Relaxed structures: P63/mmc Ti(0001) on F-43m InAs(111)A

9 cells of Ti(0001) on 4 of InAs(111)A, with [1-210] along [10-1]; the film is strained by −2.1% and −2.1% in the plane and +1.3% along its normal. The learned potential PET-MAD placed the film on the substrate, for up to three pairs of terminations. DFT then relaxed up to 6 Å on each side of the interface, with the rest of the substrate held and the rest of the film rigid, and the same atoms of each slab alone.

The interface (As28In28Ti45), relaxed in r2SCAN+rVV10:
101
Lattice="8.6093 0 0 -4.3047 7.4559 0 0 0 48" pbc="T T F"
In 0.003 7.455 6.836
As 0 2.475 7.866
As 4.303 2.349 8.344
As -2.032 6.274 8.345
As 2.045 6.272 8.342
In 0.004 0.141 9.041
In -2.024 3.646 9.039
In 2.021 3.648 9.043
In 0.009 7.454 9.685
As -2.154 3.729 11.74
As 2.155 3.73 11.743
As 4.305 7.451 11.741
As 4.305 0.002 12.174
In 2.152 1.243 12.7
In 6.457 1.243 12.7
In 0 4.971 12.7
In 4.305 4.971 12.7
As 2.152 1.243 15.336
As 6.457 1.243 15.336
As 0 4.971 15.336
As 4.305 4.971 15.336
In 0 2.485 16.215
In 4.305 2.485 16.215
In -2.152 6.213 16.215
In 2.152 6.213 16.215
As 0 2.485 18.851
As 4.305 2.485 18.851
As -2.152 6.213 18.851
As 2.152 6.213 18.851
In 0 0 19.73
In 4.305 0 19.73
In -2.152 3.728 19.73
In 2.152 3.728 19.73
As 0 0 22.366
As 4.305 0 22.366
As -2.152 3.728 22.366
As 2.152 3.728 22.366
In 2.152 1.243 23.244
In 6.457 1.243 23.244
In 0 4.971 23.244
In 4.305 4.971 23.244
As 0.112 4.997 25.832
As 2.091 1.179 25.871
As 4.36 4.974 25.865
As 6.392 1.292 25.967
In -0.011 2.535 26.747
In 4.168 2.517 26.812
In -2.066 6.152 26.771
In 2.246 6.233 26.812
In 3.155 2.429 29.433
In -1.41 5.653 29.46
As 0.202 3.196 29.608
In 2.216 5.959 29.565
As 1.063 0.622 29.901
As 4.756 4.654 30.118
As 5.406 0.921 30.164
Ti -1.128 1.988 31.531
Ti 0.302 4.657 31.775
Ti -1.026 7.338 31.829
Ti 1.655 2.183 32.018
Ti 4.65 2.403 32.041
Ti 3.086 4.619 32.016
Ti 4.562 6.991 31.982
Ti -2.459 4.725 32.18
Ti 1.791 7.075 32.232
Ti 0.23 1.291 34.164
Ti 3.298 1.35 34.221
Ti 6.087 1.448 34.225
Ti -0.999 3.703 34.152
Ti 0.227 6.212 34.204
Ti -2.465 6.464 34.241
Ti 1.761 3.898 34.268
Ti 4.604 3.876 34.333
Ti 3.284 6.27 34.353
Ti -1.092 2.186 36.635
Ti 1.778 2.186 36.635
Ti 4.648 2.186 36.635
Ti -2.527 4.671 36.635
Ti 0.343 4.671 36.635
Ti 3.213 4.671 36.635
Ti -3.962 7.156 36.635
Ti -1.092 7.156 36.635
Ti 1.778 7.156 36.635
Ti 0.343 1.356 39.023
Ti 3.213 1.356 39.023
Ti 6.083 1.356 39.023
Ti -1.092 3.841 39.023
Ti 1.778 3.841 39.023
Ti 4.648 3.841 39.023
Ti -2.526 6.327 39.023
Ti 0.343 6.327 39.023
Ti 3.213 6.327 39.023
Ti -1.097 2.179 41.221
Ti 1.773 2.179 41.221
Ti 4.643 2.179 41.221
Ti -2.531 4.664 41.221
Ti 0.338 4.664 41.221
Ti 3.208 4.664 41.221
Ti -3.966 7.149 41.221
Ti -1.097 7.149 41.221
Ti 1.773 7.149 41.221

The strained slab of P63/mmc Ti(0001) alone (Ti45), relaxed in r2SCAN+rVV10:
45
Lattice="8.6093 0 0 -4.3047 7.4559 0 0 0 22.4" pbc="T T F"
Ti -1.057 2.135 6.614
Ti 1.815 2.134 6.617
Ti 4.684 2.133 6.615
Ti -2.493 4.621 6.618
Ti 0.379 4.619 6.614
Ti 3.248 4.618 6.614
Ti -3.926 7.105 6.613
Ti -1.056 7.105 6.615
Ti 1.813 7.104 6.618
Ti 0.367 1.312 8.801
Ti 3.239 1.312 8.804
Ti 6.108 1.313 8.803
Ti -1.067 3.798 8.802
Ti 1.803 3.799 8.803
Ti 4.671 3.797 8.802
Ti -2.503 6.285 8.803
Ti 0.367 6.282 8.803
Ti 3.24 6.282 8.802
Ti -1.078 2.148 11.2
Ti 1.792 2.148 11.2
Ti 4.661 2.148 11.2
Ti -2.513 4.633 11.2
Ti 0.357 4.633 11.2
Ti 3.227 4.633 11.2
Ti -3.948 7.119 11.2
Ti -1.078 7.119 11.2
Ti 1.792 7.119 11.2
Ti 0.357 1.319 13.588
Ti 3.227 1.319 13.588
Ti 6.097 1.319 13.588
Ti -1.078 3.804 13.588
Ti 1.792 3.804 13.588
Ti 4.662 3.804 13.588
Ti -2.513 6.289 13.588
Ti 0.357 6.289 13.588
Ti 3.227 6.289 13.588
Ti -1.083 2.141 15.786
Ti 1.787 2.141 15.786
Ti 4.657 2.141 15.786
Ti -2.518 4.626 15.786
Ti 0.352 4.626 15.786
Ti 3.222 4.626 15.786
Ti -3.953 7.112 15.786
Ti -1.083 7.112 15.786
Ti 1.787 7.112 15.786

The interface (As28In28Ti45), relaxed in r2SCAN+rVV10:
101
Lattice="8.6093 0 0 -4.3047 7.4559 0 0 0 48" pbc="T T F"
As 4.307 2.415 6.919
As -2.089 6.244 6.918
As 2.097 6.245 6.918
In 2.574 3.971 8.095
In 6.053 3.959 8.087
In 4.309 6.977 8.086
In 0.003 7.455 8.084
As 0 0.017 10.678
As -2.137 3.715 10.683
As 2.136 3.714 10.684
As 0 7.451 10.713
In 2.167 1.229 11.567
In 6.443 1.23 11.567
In -0.002 4.984 11.568
In 4.304 4.97 11.577
As 2.152 1.243 14.203
As 6.457 1.243 14.203
As 0 4.971 14.203
As 4.305 4.971 14.203
In 0 2.485 15.081
In 4.305 2.485 15.081
In -2.152 6.213 15.081
In 2.152 6.213 15.081
As 0 2.485 17.717
As 4.305 2.485 17.717
As -2.152 6.213 17.717
As 2.152 6.213 17.717
In 0 0 18.596
In 4.305 0 18.596
In -2.152 3.728 18.596
In 2.152 3.728 18.596
As 0 0 21.232
As 4.305 0 21.232
As -2.152 3.728 21.232
As 2.152 3.728 21.232
In 2.152 1.243 22.111
In 6.457 1.243 22.111
In 0 4.971 22.111
In 4.305 4.971 22.111
As 2.152 1.243 24.747
As 6.457 1.243 24.747
As 0 4.971 24.747
As 4.305 4.971 24.747
In 4.308 2.486 25.531
In 2.158 6.216 25.596
In -0.002 2.479 25.675
In -2.159 6.215 25.68
As 4.379 2.527 28.122
As 1.95 6.106 28.173
As 0.004 2.435 28.37
As -2.211 6.263 28.378
In 4.062 7.338 29.051
In 4.342 0.217 29.382
In 2.369 3.669 29.376
In 6.359 3.698 29.438
As 0.034 4.98 30.477
Ti 0.111 2.006 31.109
Ti -2.554 6.582 31.147
Ti 5.873 1.767 31.848
Ti 3.102 6.763 31.779
Ti 3.11 1.822 31.866
Ti 4.446 4.221 31.861
Ti 1.68 4.225 32.155
Ti 0.172 6.801 32.161
Ti -1.439 4.162 32.284
Ti 1.569 0.881 33.805
Ti 7.391 1.004 33.979
Ti 4.571 5.883 34.003
Ti 4.5 0.963 34.231
Ti 0.232 3.339 34.231
Ti 1.728 5.962 34.239
Ti 3.088 3.397 34.251
Ti 5.835 3.354 34.273
Ti -1.273 5.96 34.259
Ti 0.198 1.762 36.527
Ti 3.068 1.762 36.527
Ti 5.938 1.762 36.527
Ti -1.236 4.248 36.527
Ti 1.633 4.248 36.527
Ti 4.503 4.248 36.527
Ti -2.671 6.733 36.527
Ti 0.198 6.733 36.527
Ti 3.068 6.733 36.527
Ti 1.634 0.933 38.915
Ti 4.503 0.933 38.915
Ti 7.373 0.933 38.915
Ti 0.199 3.418 38.915
Ti 3.069 3.418 38.915
Ti 5.938 3.418 38.915
Ti -1.236 5.904 38.915
Ti 1.634 5.904 38.915
Ti 4.503 5.904 38.915
Ti 0.194 1.755 41.113
Ti 3.064 1.755 41.113
Ti 5.933 1.755 41.113
Ti -1.241 4.241 41.113
Ti 1.629 4.241 41.113
Ti 4.498 4.241 41.113
Ti -2.676 6.726 41.113
Ti 0.194 6.726 41.113
Ti 3.064 6.726 41.113
